Relaxed crystal structures

AuCN (P6mm), relaxed in rev-vdW-DF2:
{"group": "P6mm", "cell": {"a": 3.398, "c": 5.094}, "sites": [["Au", "1a", 0, 0, 0], ["C", "1a", 0, 0, 0.3805], ["N", "1a", 0, 0, 0.6089]]}

LiMgN (F-43m), relaxed in rev-vdW-DF2:
{"group": "F-43m", "cell": {"a": 4.981}, "sites": [["Mg", "4a", 0, 0, 0], ["N", "4c", 0.25, 0.25, 0.25], ["Li", "4b", 0.5, 0.5, 0.5]]}

LiZnN (F-43m), relaxed in rev-vdW-DF2:
{"group": "F-43m", "cell": {"a": 4.892}, "sites": [["Zn", "4a", 0, 0, 0], ["N", "4c", 0.25, 0.25, 0.25], ["Li", "4b", 0.5, 0.5, 0.5]]}

NaMgN (P4/nmm), relaxed in rev-vdW-DF2:
{"group": "P4/nmm", "origin": 2, "cell": {"a": 3.853, "c": 5.579}, "sites": [["Mg", "2a", 0.75, 0.25, 0], ["N", "2c", 0.25, 0.25, 0.1691], ["Na", "2c", 0.25, 0.25, 0.595]]}

LiZnN (P63mc), relaxed in rev-vdW-DF2:
{"group": "P6_3mc", "cell": {"a": 3.382, "c": 5.945}, "sites": [["Li", "2a", 0, 0, 0.04], ["Zn", "2b", "1/3", "2/3", 0.7774], ["N", "2b", "1/3", "2/3", 0.1359]]}

NaZnN (P63/mmc), relaxed in rev-vdW-DF2:
{"group": "P6_3/mmc", "cell": {"a": 3.422, "c": 8.171}, "sites": [["Na", "2a", 0, 0, 0], ["Zn", "2c", "1/3", "2/3", 0.25], ["N", "2d", "1/3", "2/3", 0.75]]}

NaZnN (P42/mmc), relaxed in r2SCAN:
{"group": "P4_2/mmc", "cell": {"a": 3.618, "c": 6.841}, "sites": [["Na", "2e", 0, 0, 0.25], ["Zn", "2b", 0.5, 0.5, 0], ["N", "2c", 0, 0.5, 0]]}

LiZnN (P63mc), relaxed in rev-vdW-DF2:
{"group": "P6_3mc", "cell": {"a": 3.382, "c": 6.86}, "sites": [["Zn", "2a", 0, 0, 0], ["N", "2b", "1/3", "2/3", 0.0337], ["Li", "2b", "1/3", "2/3", 0.7248]]}

LiZnN (P4/nmm), relaxed in rev-vdW-DF2:
{"group": "P4/nmm", "origin": 2, "cell": {"a": 3.527, "c": 4.971}, "sites": [["Zn", "2a", 0.75, 0.25, 0], ["Li", "2b", 0.75, 0.25, 0.5], ["N", "2c", 0.25, 0.25, 0.2458]]}

LiZnN (P42/mmc), relaxed in rev-vdW-DF2:
{"group": "P4_2/mmc", "cell": {"a": 3.468, "c": 4.956}, "sites": [["Zn", "2e", 0, 0, 0.25], ["Li", "2f", 0.5, 0.5, 0.25], ["N", "2c", 0, 0.5, 0]]}
